Relaxed structures from a DFT study of Mo on Ir's site at the intrinsic stacking fault on (111) in Ir (Fm-3m)

They can include metastable forms and reference structures, such as a clean host or a free molecule. Learned potentials proposed many of the starting structures, and made any amorphous part.

A guest at one site (Ir131Mo), relaxed in r2SCAN:
132
Lattice="8.1569 -4.7094 0 0 9.4187 0 0 0 24.4309" pbc="T T T"
Ir 5.438 -3.139 2.213
Ir 1.359 -0.784 2.215
Ir 4.081 -0.787 2.218
Ir 6.797 -0.785 2.213
Ir 0.001 1.569 2.215
Ir 2.718 1.569 2.215
Ir 5.438 1.57 2.213
Ir 1.359 3.928 2.218
Ir 4.079 3.924 2.213
Ir 6.795 3.923 2.218
Ir 0 6.279 2.213
Ir 2.719 6.279 2.213
Ir 6.799 -3.924 4.434
Ir 2.718 -1.568 4.434
Ir 5.437 -1.569 4.434
Ir 1.359 0.785 4.441
Ir 4.077 0.785 4.434
Ir 6.797 0.785 4.435
Ir 0.001 3.138 4.434
Ir 2.718 3.138 4.434
Ir 5.439 3.14 4.434
Ir 1.359 5.493 4.434
Ir 4.078 5.494 4.435
Ir 0.001 7.85 4.434
Ir 6.784 -2.347 6.637
Ir 4.092 2.362 6.637
Ir 1.359 7.049 6.637
Ir 4.076 -2.353 6.662
Ir 0.002 0.001 6.667
Ir 2.717 0.001 6.667
Ir 5.435 0.002 6.662
Ir 1.359 2.352 6.667
Ir 6.8 2.356 6.662
Ir 0 4.706 6.662
Ir 2.719 4.706 6.662
Ir 5.44 4.711 6.662
Ir 5.441 -3.137 8.874
Ir 1.359 -0.769 8.902
Ir 4.078 -0.785 8.877
Ir 6.797 -0.788 8.874
Ir 0.013 1.562 8.902
Ir 2.706 1.562 8.902
Ir 5.435 1.572 8.874
Ir 1.359 3.924 8.877
Ir 4.079 3.921 8.874
Ir 6.797 3.925 8.877
Ir 0.003 6.28 8.874
Ir 2.716 6.28 8.874
Ir 6.805 -3.926 11.089
Ir 2.716 -1.563 11.089
Ir 5.438 -1.57 11.087
Mo 1.359 0.785 11.12
Ir 4.071 0.784 11.089
Ir 6.797 0.785 11.089
Ir 0.005 3.134 11.089
Ir 2.714 3.134 11.089
Ir 5.437 3.139 11.087
Ir 1.359 5.495 11.087
Ir 4.078 5.494 11.089
Ir 0.003 7.856 11.089
Ir 8.147 -3.134 13.306
Ir 4.081 -0.786 13.337
Ir 6.799 -0.783 13.332
Ir 2.729 1.576 13.306
Ir 5.439 1.568 13.332
Ir 8.155 1.57 13.332
Ir 1.359 3.927 13.337
Ir 4.077 3.926 13.332
Ir 6.795 3.923 13.337
Ir 2.721 6.279 13.332
Ir 5.437 6.277 13.332
Ir 1.359 8.622 13.306
Ir 2.722 -1.566 15.547
Ir 5.441 -1.572 15.548
Ir 1.359 0.785 15.542
Ir 4.077 0.78 15.547
Ir 6.797 0.785 15.547
Ir 0.005 3.141 15.547
Ir 2.714 3.141 15.547
Ir 5.434 3.138 15.548
Ir 8.154 3.143 15.547
Ir 1.359 5.498 15.548
Ir 4.078 5.494 15.547
Ir 6.799 5.49 15.547
Ir 4.08 -2.355 17.763
Ir 6.798 -2.355 17.761
Ir 0 0 17.758
Ir 2.719 0 17.758
Ir 5.439 -0.001 17.763
Ir 1.359 2.354 17.758
Ir 4.078 2.354 17.761
Ir 6.796 2.354 17.763
Ir 0 4.711 17.763
Ir 2.719 4.711 17.763
Ir 5.437 4.709 17.763
Ir 1.359 7.065 17.761
Ir 5.437 -3.139 19.985
Ir 1.359 -0.784 19.986
Ir 4.078 -0.785 19.986
Ir 6.796 -0.785 19.985
Ir 0.001 1.569 19.986
Ir 2.718 1.569 19.986
Ir 5.439 1.571 19.985
Ir 1.359 3.924 19.986
Ir 4.08 3.925 19.985
Ir 6.798 3.925 19.986
Ir 0.001 6.278 19.985
Ir 2.718 6.278 19.985
Ir 6.798 -3.924 22.206
Ir 2.719 -1.57 22.206
Ir 5.438 -1.57 22.206
Ir 1.359 0.785 22.203
Ir 4.078 0.785 22.206
Ir 6.797 0.785 22.206
Ir 0 3.139 22.206
Ir 2.719 3.139 22.206
Ir 5.438 3.14 22.206
Ir 1.359 5.494 22.206
Ir 4.078 5.494 22.206
Ir 0 7.849 22.206
Ir 4.078 -2.355 24.426
Ir 6.798 -2.355 24.425
Ir 0.001 0.001 24.426
Ir 2.718 0.001 24.426
Ir 5.438 0 24.426
Ir 1.359 2.354 24.426
Ir 4.078 2.355 24.425
Ir 6.797 2.355 24.426
Ir 0 4.709 24.426
Ir 2.719 4.709 24.426
Ir 5.438 4.709 24.426
Ir 1.359 7.064 24.425

A guest at one site (Ir131Mo), relaxed in r2SCAN:
132
Lattice="8.1569 -4.7094 0 0 9.4187 0 0 0 24.4309" pbc="T T T"
Ir 5.438 -3.14 2.215
Ir 1.36 -0.785 2.213
Ir 4.078 -0.785 2.213
Ir 6.797 -0.785 2.214
Ir 0 1.57 2.213
Ir 2.719 1.57 2.219
Ir 5.437 1.57 2.213
Ir 1.36 3.924 2.213
Ir 4.078 3.924 2.213
Ir 6.798 3.925 2.214
Ir 0 6.279 2.215
Ir 2.719 6.279 2.214
Ir 6.8 -3.923 4.436
Ir 5.435 -1.568 4.436
Ir 8.147 -1.564 4.416
Ir 1.362 0.786 4.439
Ir 4.076 0.786 4.439
Ir 6.795 0.787 4.436
Ir 2.719 3.137 4.439
Ir 5.447 3.145 4.416
Ir 1.359 5.491 4.436
Ir 4.079 5.491 4.436
Ir 2.719 7.838 4.416
Ir 0.003 7.85 4.436
Ir 6.797 -2.353 6.661
Ir 2.719 0.008 6.669
Ir 5.44 -0.001 6.66
Ir 8.155 0 6.661
Ir 1.367 2.35 6.669
Ir 4.071 2.35 6.669
Ir 6.798 2.356 6.661
Ir 2.719 4.711 6.66
Ir 5.44 4.709 6.661
Ir 8.155 4.708 6.66
Ir 1.361 7.063 6.661
Ir 4.077 7.063 6.661
Ir 5.438 -3.14 8.875
Ir 1.372 -0.766 8.875
Ir 4.066 -0.766 8.875
Ir 6.798 -0.785 8.873
Ir 0.023 1.571 8.875
Mo 2.719 1.57 8.907
Ir 5.415 1.571 8.875
Ir 1.37 3.904 8.875
Ir 4.068 3.904 8.875
Ir 6.797 3.924 8.873
Ir 0 6.279 8.875
Ir 2.719 6.28 8.873
Ir 2.719 -1.571 11.092
Ir 5.439 -1.571 11.084
Ir 1.351 0.78 11.079
Ir 4.087 0.78 11.079
Ir 6.799 0.785 11.084
Ir -0.001 3.14 11.092
Ir 2.719 3.15 11.079
Ir 5.439 3.14 11.092
Ir 8.156 3.138 11.084
Ir 1.359 5.496 11.084
Ir 4.079 5.496 11.084
Ir 6.796 5.494 11.084
Ir 5.438 -3.14 13.332
Ir 8.154 -3.137 13.336
Ir 4.078 -0.789 13.336
Ir 6.796 -0.784 13.335
Ir 2.719 1.57 13.327
Ir 5.441 1.573 13.336
Ir 1.355 3.926 13.336
Ir 4.083 3.926 13.336
Ir 6.799 3.925 13.335
Ir 0 6.279 13.332
Ir 2.719 6.278 13.335
Ir 1.36 8.63 13.336
Ir 6.799 -3.924 15.546
Ir 5.437 -1.569 15.546
Ir 1.361 0.786 15.544
Ir 4.077 0.786 15.544
Ir 6.796 0.786 15.546
Ir 2.719 3.138 15.544
Ir 1.359 5.493 15.546
Ir 4.078 5.493 15.546
Ir 0.001 7.85 15.546
Ir 2.719 -1.57 15.554
Ir 0 3.14 15.554
Ir 5.438 3.14 15.554
Ir 4.079 -2.355 17.762
Ir 6.797 -2.355 17.762
Ir 0 0 17.761
Ir 2.719 0.001 17.762
Ir 5.438 0 17.761
Ir 1.36 2.354 17.762
Ir 4.078 2.354 17.762
Ir 6.798 2.354 17.762
Ir 0 4.71 17.762
Ir 2.719 4.709 17.761
Ir 5.438 4.71 17.762
Ir 1.359 7.064 17.762
Ir 5.438 -3.14 19.985
Ir 1.36 -0.785 19.987
Ir 4.078 -0.785 19.987
Ir 6.797 -0.785 19.986
Ir 0 1.57 19.987
Ir 2.719 1.57 19.985
Ir 5.438 1.57 19.987
Ir 1.36 3.924 19.987
Ir 4.078 3.924 19.987
Ir 6.798 3.925 19.986
Ir 0 6.279 19.985
Ir 2.719 6.279 19.986
Ir 6.797 -3.924 22.206
Ir 2.719 -1.57 22.205
Ir 5.438 -1.57 22.206
Ir 1.36 0.785 22.205
Ir 4.078 0.785 22.205
Ir 6.797 0.785 22.206
Ir 0 3.14 22.205
Ir 2.719 3.139 22.205
Ir 5.438 3.14 22.205
Ir 1.359 5.494 22.206
Ir 4.078 5.494 22.206
Ir 0 7.849 22.206
Ir 4.078 -2.355 24.424
Ir 6.797 -2.354 24.424
Ir 2.719 0.001 24.425
Ir 5.439 -0.001 24.428
Ir 1.36 2.354 24.425
Ir 4.078 2.354 24.425
Ir 6.798 2.355 24.424
Ir 0 4.71 24.424
Ir 2.719 4.711 24.428
Ir 5.438 4.71 24.424
Ir 8.156 4.709 24.428
Ir 1.359 7.064 24.424

A guest at one site (Ir131Mo), relaxed in r2SCAN:
132
Lattice="8.1569 -4.7094 0 0 9.4187 0 0 0 24.4309" pbc="T T T"
Ir 0 0 -0.001
Ir 5.427 -3.133 2.195
Ir 1.357 -0.784 2.217
Ir 4.076 -0.783 2.216
Ir 6.797 -0.788 2.216
Ir 0 1.567 2.217
Ir 2.73 1.576 2.195
Ir 5.441 1.571 2.216
Ir 1.36 3.921 2.216
Ir 4.081 3.926 2.216
Ir 6.8 3.926 2.217
Ir 0 6.267 2.195
Ir 2.716 6.28 2.216
Ir 6.805 -3.929 4.446
Ir 2.722 -1.571 4.435
Ir 5.436 -1.571 4.435
Ir 1.352 0.78 4.446
Ir 4.078 0.787 4.435
Ir 6.8 0.784 4.435
Ir 0 3.143 4.435
Ir 2.721 3.138 4.435
Ir 5.435 3.138 4.435
Ir 1.357 5.493 4.435
Ir 4.079 5.497 4.435
Ir 0 7.858 4.446
Ir 4.078 -2.354 6.659
Ir 6.806 -2.371 6.659
Mo 0 0 6.656
Ir 2.701 0.001 6.659
Ir 5.438 0 6.659
Ir 1.351 2.339 6.659
Ir 4.079 2.355 6.659
Ir 6.807 2.37 6.659
Ir 0 4.709 6.659
Ir 2.719 4.709 6.659
Ir 5.456 4.71 6.659
Ir 1.35 7.079 6.659
Ir 5.436 -3.138 8.873
Ir 1.348 -0.778 8.861
Ir 4.077 -0.786 8.873
Ir 6.799 -0.785 8.873
Ir 0 1.556 8.861
Ir 2.721 1.571 8.873
Ir 5.437 1.572 8.873
Ir 1.358 3.924 8.873
Ir 4.08 3.923 8.873
Ir 6.809 3.931 8.861
Ir 0 6.277 8.873
Ir 2.719 6.281 8.873
Ir 6.799 -3.925 11.084
Ir 2.729 -1.576 11.111
Ir 5.441 -1.571 11.086
Ir 1.358 0.784 11.084
Ir 4.076 0.783 11.086
Ir 6.797 0.788 11.086
Ir 2.716 3.139 11.086
Ir 5.428 3.134 11.111
Ir 0 3.151 11.111
Ir 1.36 5.497 11.086
Ir 4.08 5.492 11.086
Ir 0 7.85 11.084
Ir 5.436 -3.139 13.335
Ir 1.36 -0.785 13.331
Ir 4.079 -0.784 13.338
Ir 6.797 -0.785 13.338
Ir 0 1.571 13.331
Ir 2.72 1.571 13.335
Ir 5.438 1.569 13.338
Ir 1.36 3.924 13.338
Ir 4.078 3.925 13.338
Ir 6.797 3.924 13.331
Ir 0 6.277 13.335
Ir 2.719 6.279 13.338
Ir 6.799 -3.925 15.547
Ir 2.719 -1.57 15.55
Ir 5.438 -1.57 15.549
Ir 1.358 0.784 15.547
Ir 4.078 0.785 15.549
Ir 6.798 0.785 15.549
Ir 0 3.14 15.55
Ir 2.719 3.139 15.549
Ir 5.438 3.139 15.55
Ir 1.359 5.494 15.549
Ir 4.079 5.494 15.549
Ir 0 7.851 15.547
Ir 4.078 -2.355 17.763
Ir 6.798 -2.355 17.764
Ir 0 0 17.761
Ir 2.718 0 17.764
Ir 5.438 0 17.761
Ir 1.359 2.354 17.764
Ir 4.079 2.355 17.763
Ir 6.798 2.355 17.764
Ir 0 4.709 17.763
Ir 2.719 4.709 17.761
Ir 5.439 4.709 17.764
Ir 1.359 7.065 17.764
Ir 5.437 -3.139 19.985
Ir 1.359 -0.785 19.986
Ir 4.079 -0.785 19.987
Ir 6.797 -0.784 19.987
Ir 0 1.569 19.986
Ir 2.719 1.57 19.985
Ir 5.437 1.57 19.987
Ir 1.359 3.925 19.987
Ir 4.078 3.924 19.987
Ir 6.798 3.925 19.986
Ir 0 6.279 19.985
Ir 2.719 6.279 19.987
Ir 6.798 -3.925 22.205
Ir 2.721 -1.571 22.208
Ir 5.437 -1.57 22.204
Ir 1.359 0.784 22.205
Ir 4.079 0.786 22.204
Ir 6.798 0.784 22.204
Ir 0 3.142 22.208
Ir 2.72 3.14 22.204
Ir 5.436 3.139 22.208
Ir 1.359 5.493 22.204
Ir 4.078 5.495 22.204
Ir 0 7.85 22.205
Ir 4.077 -2.354 24.424
Ir 6.798 -2.355 24.423
Ir 2.718 0 24.423
Ir 5.438 0 24.426
Ir 1.359 2.354 24.423
Ir 4.08 2.355 24.424
Ir 6.798 2.355 24.423
Ir 0 4.708 24.424
Ir 2.719 4.709 24.426
Ir 5.438 4.709 24.423
Ir 1.359 7.064 24.423

A guest at one site (Ir131Mo), relaxed in r2SCAN:
132
Lattice="8.1569 -4.7094 0 0 9.4187 0 0 0 24.4309" pbc="T T T"
Ir 2.719 0.008 0.007
Ir 1.367 2.35 0.007
Ir 4.071 2.35 0.007
Ir 5.438 -3.14 2.215
Ir 1.369 -0.769 2.215
Ir 4.069 -0.769 2.215
Ir 6.798 -0.785 2.216
Ir 0.019 1.57 2.215
Mo 2.719 1.57 2.215
Ir 5.419 1.57 2.215
Ir 1.369 3.908 2.215
Ir 4.069 3.908 2.215
Ir 6.797 3.924 2.216
Ir 0 6.279 2.215
Ir 2.719 6.279 2.216
Ir 5.44 -1.568 4.434
Ir 8.155 -1.568 4.434
Ir 1.367 0.789 4.423
Ir 4.071 0.789 4.423
Ir 6.797 0.783 4.434
Ir 2.719 3.131 4.423
Ir 5.44 3.141 4.434
Ir 8.155 3.141 4.434
Ir 1.362 5.495 4.434
Ir 4.076 5.495 4.434
Ir 6.798 5.492 4.434
Ir 2.719 7.846 4.434
Ir 4.079 -2.351 6.658
Ir 6.8 -2.356 6.658
Ir 2.719 0.002 6.656
Ir 5.449 -0.006 6.679
Ir 1.362 2.353 6.656
Ir 4.076 2.353 6.656
Ir 6.795 2.353 6.658
Ir 0.003 4.708 6.658
Ir 2.719 4.722 6.679
Ir 5.435 4.708 6.658
Ir 8.146 4.703 6.679
Ir 1.359 7.067 6.658
Ir 5.438 -3.14 8.874
Ir 1.36 -0.784 8.877
Ir 4.078 -0.784 8.877
Ir 6.799 -0.786 8.876
Ir 0.001 1.57 8.877
Ir 2.719 1.57 8.869
Ir 5.437 1.57 8.877
Ir 1.36 3.924 8.877
Ir 4.078 3.924 8.877
Ir 6.796 3.923 8.876
Ir 0 6.279 8.874
Ir 2.719 6.281 8.876
Ir 6.797 -3.925 11.09
Ir 5.438 -1.569 11.09
Ir 8.155 -1.569 11.086
Ir 1.361 0.786 11.087
Ir 4.077 0.786 11.087
Ir 6.797 0.784 11.09
Ir 2.719 3.138 11.087
Ir 5.44 3.141 11.086
Ir 1.36 5.495 11.09
Ir 4.078 5.495 11.09
Ir -0.001 7.849 11.09
Ir 2.719 7.847 11.086
Ir 5.438 -3.14 13.334
Ir 1.359 -0.785 13.333
Ir 4.079 -0.785 13.333
Ir 6.797 -0.784 13.335
Ir 0 1.569 13.333
Ir 2.719 1.57 13.331
Ir 5.438 1.569 13.333
Ir 1.36 3.925 13.333
Ir 4.078 3.925 13.333
Ir 6.798 3.925 13.335
Ir 0 6.279 13.334
Ir 2.719 6.278 13.335
Ir 6.797 -3.925 15.547
Ir 2.719 -1.57 15.547
Ir 5.438 -1.57 15.547
Ir 1.36 0.785 15.546
Ir 4.078 0.785 15.546
Ir 6.798 0.785 15.547
Ir 0 3.14 15.547
Ir 2.719 3.139 15.546
Ir 5.438 3.14 15.547
Ir 1.359 5.494 15.547
Ir 4.078 5.494 15.547
Ir 0 7.849 15.547
Ir 6.797 -2.354 17.76
Ir 2.719 0.001 17.761
Ir 5.44 -0.001 17.764
Ir 8.156 0 17.76
Ir 1.36 2.354 17.761
Ir 4.078 2.354 17.761
Ir 6.798 2.356 17.76
Ir 2.719 4.712 17.764
Ir 5.439 4.709 17.76
Ir 8.155 4.708 17.764
Ir 1.36 7.063 17.76
Ir 4.078 7.063 17.76
Ir 5.438 -3.14 19.986
Ir 1.36 -0.785 19.984
Ir 4.078 -0.785 19.984
Ir 6.796 -0.784 19.984
Ir 0 1.57 19.984
Ir 2.719 1.57 19.99
Ir 5.438 1.57 19.984
Ir 1.36 3.924 19.984
Ir 4.078 3.924 19.984
Ir 6.799 3.925 19.984
Ir 0 6.279 19.986
Ir 2.719 6.278 19.984
Ir 6.8 -3.923 22.207
Ir 5.435 -1.568 22.207
Ir 8.146 -1.564 22.186
Ir 1.362 0.786 22.209
Ir 4.076 0.786 22.209
Ir 6.795 0.787 22.207
Ir 2.719 3.137 22.209
Ir 5.449 3.146 22.186
Ir 1.359 5.491 22.207
Ir 4.079 5.491 22.207
Ir 2.719 7.836 22.186
Ir 0.003 7.85 22.207
Ir 6.798 -2.353 24.427
Ir 5.44 -0.001 24.427
Ir 8.156 -0.002 24.427
Ir 6.797 2.357 24.427
Ir 2.719 4.712 24.427
Ir 5.439 4.708 24.427
Ir 8.154 4.708 24.427
Ir 1.361 7.064 24.427
Ir 4.076 7.064 24.427

A guest at one site (Ir131Mo), relaxed in r2SCAN:
132
Lattice="8.1569 -4.7094 0 0 9.4187 0 0 0 24.4309" pbc="T T T"
Ir 5.436 -3.138 2.214
Ir 1.352 -0.78 2.203
Ir 4.078 -0.787 2.214
Ir 6.8 -0.784 2.214
Ir 0 1.561 2.203
Ir 2.721 1.571 2.214
Ir 5.436 1.572 2.214
Ir 1.357 3.925 2.214
Ir 4.079 3.922 2.214
Ir 6.805 3.929 2.203
Ir 0 6.277 2.214
Ir 2.721 6.281 2.214
Ir 6.8 -3.926 4.432
Ir 5.441 -1.571 4.434
Ir 1.357 0.784 4.432
Ir 4.076 0.783 4.434
Ir 6.797 0.788 4.434
Ir 2.716 3.138 4.434
Ir 1.36 5.497 4.434
Ir 4.081 5.492 4.434
Ir 0 7.851 4.432
Ir 2.73 -1.576 4.455
Ir 5.427 3.133 4.455
Ir 0 3.153 4.455
Ir 4.079 -2.355 6.661
Ir 6.798 -2.355 6.662
Ir 0 0 6.655
Ir 2.719 0 6.662
Ir 5.438 0 6.66
Ir 1.359 2.354 6.662
Ir 4.078 2.354 6.661
Ir 6.797 2.355 6.662
Ir 0 4.71 6.661
Ir 2.719 4.709 6.66
Ir 5.438 4.709 6.662
Ir 1.359 7.065 6.662
Ir 5.436 -3.139 8.871
Ir 1.359 -0.785 8.874
Ir 4.079 -0.785 8.877
Ir 6.797 -0.784 8.877
Ir 0 1.569 8.874
Ir 2.721 1.571 8.871
Ir 5.437 1.57 8.877
Ir 1.359 3.925 8.877
Ir 4.078 3.924 8.877
Ir 6.798 3.925 8.874
Ir 0 6.277 8.871
Ir 2.72 6.279 8.877
Ir 6.798 -3.925 11.087
Ir 2.718 -1.569 11.089
Ir 5.438 -1.57 11.087
Ir 1.359 0.785 11.087
Ir 4.078 0.785 11.087
Ir 6.798 0.785 11.087
Ir 0 3.139 11.089
Ir 2.719 3.139 11.087
Ir 5.439 3.14 11.089
Ir 1.359 5.494 11.087
Ir 4.079 5.494 11.087
Ir 0 7.85 11.087
Ir 5.439 -3.14 13.332
Ir 1.359 -0.785 13.334
Ir 4.078 -0.785 13.334
Ir 6.798 -0.785 13.334
Ir 0 1.569 13.334
Ir 2.718 1.569 13.332
Ir 5.438 1.57 13.334
Ir 1.359 3.924 13.334
Ir 4.079 3.924 13.334
Ir 6.798 3.925 13.334
Ir 0 6.28 13.332
Ir 2.719 6.279 13.334
Ir 6.798 -3.925 15.547
Ir 2.721 -1.571 15.55
Ir 5.437 -1.57 15.545
Ir 1.359 0.785 15.547
Ir 4.079 0.785 15.545
Ir 6.797 0.784 15.545
Ir 0 3.142 15.55
Ir 2.72 3.14 15.545
Ir 5.436 3.139 15.55
Ir 1.359 5.494 15.545
Ir 4.078 5.495 15.545
Ir 0 7.85 15.547
Ir 4.078 -2.354 17.76
Ir 6.797 -2.355 17.759
Ir 0 0 17.766
Ir 2.719 0 17.759
Ir 5.438 0 17.762
Ir 1.359 2.354 17.759
Ir 4.079 2.355 17.76
Ir 6.798 2.355 17.759
Ir 0 4.709 17.76
Ir 2.719 4.709 17.762
Ir 5.438 4.71 17.759
Ir 1.359 7.064 17.759
Ir 5.427 -3.133 19.966
Ir 1.357 -0.784 19.989
Ir 4.076 -0.783 19.988
Ir 6.797 -0.788 19.988
Ir 0 1.567 19.989
Ir 2.73 1.576 19.966
Ir 5.441 1.571 19.988
Ir 1.36 3.921 19.988
Ir 4.081 3.927 19.988
Ir 6.8 3.926 19.989
Ir 0 6.266 19.966
Ir 2.716 6.28 19.988
Ir 6.805 -3.929 22.218
Ir 2.721 -1.571 22.207
Ir 5.436 -1.572 22.207
Ir 1.352 0.78 22.218
Ir 4.078 0.787 22.207
Ir 6.8 0.784 22.207
Ir 0 3.142 22.207
Ir 2.721 3.138 22.207
Ir 5.436 3.138 22.207
Ir 1.357 5.494 22.207
Ir 4.079 5.497 22.207
Ir 0 7.858 22.218
Ir 4.078 -2.355 24.426
Ir 6.807 -2.371 24.426
Mo 0 0 24.426
Ir 2.7 0 24.426
Ir 5.438 0 24.426
Ir 1.35 2.339 24.426
Ir 4.078 2.355 24.426
Ir 6.807 2.371 24.426
Ir 0 4.709 24.426
Ir 2.719 4.709 24.426
Ir 5.456 4.709 24.426
Ir 1.35 7.08 24.426
